Relaxed structures: W(110) on CaZrO3(001) (orthorhombic perovskite structure)

The metal film is strained to fit the substrate, and the learned potential PET-MAD placed it. DFT then relaxed the substrate's upper half and the film's two nearest planes, with the rest of the film rigid.

The substrate's slab alone (8 Ca, 24 O and 8 Zr atoms), relaxed in r2SCAN+rVV10:
40
Lattice="5.7553 0 0 0 7.9908 0 0 0 29.6084" pbc="T T F"
O 4.909 0.064 5.5
O 4.909 3.932 5.5
O 2.657 5.993 5.687
Ca 0.3 5.993 6.01
Ca 0.242 1.998 6.229
O 2.628 1.997 6.313
Zr 3.162 4.067 6.335
Zr 3.163 7.918 6.335
O 1.221 4.354 7.431
O 1.222 7.632 7.431
O 3.927 4.357 8.133
O 3.927 7.628 8.133
O 5.479 1.998 8.465
Zr 0.063 0.003 9.065
Zr 0.062 3.992 9.065
Ca 2.573 5.993 9.084
Ca 3.201 1.997 9.221
O 0.223 5.993 9.666
O 1.729 0.461 10.206
O 1.729 3.535 10.206
O 4.596 0.498 10.775
O 4.596 3.496 10.774
O 3.119 5.993 11.332
Ca 0.329 1.998 11.775
Zr 2.949 0.008 11.929
Zr 2.949 3.987 11.929
Ca 5.46 5.993 11.925
O 2.605 1.998 12.541
O 1.059 4.358 12.864
O 1.059 7.627 12.864
O 4.114 4.352 13.559
O 4.114 7.634 13.559
O 5.518 1.997 14.689
Zr 0.298 4.066 14.662
Zr 0.298 7.919 14.662
Ca 3.133 1.997 14.77
Ca 3.19 5.993 14.979
O 5.546 5.993 15.306
O 2.046 0.061 15.495
O 2.046 3.934 15.495

The strained film alone (24 W atoms), relaxed in r2SCAN+rVV10:
24
Lattice="5.7553 0 0 0 7.9908 0 0 0 29.6084" pbc="T T F"
W 2.776 1.353 18.019
W 5.654 1.353 18.019
W 1.817 4.017 18.019
W 4.695 4.017 18.019
W 0.858 6.68 18.019
W 3.736 6.68 18.019
W 1.817 0.022 20.08
W 4.695 0.022 20.08
W 0.858 2.685 20.08
W 3.736 2.685 20.08
W 2.777 5.349 20.08
W 5.654 5.349 20.08
W 2.777 1.354 22.262
W 5.655 1.354 22.262
W 1.818 4.017 22.262
W 4.696 4.017 22.262
W 0.859 6.681 22.262
W 3.736 6.681 22.262
W 1.818 0.022 24.498
W 4.696 0.022 24.498
W 0.859 2.686 24.498
W 3.736 2.686 24.498
W 2.777 5.349 24.498
W 5.655 5.349 24.498
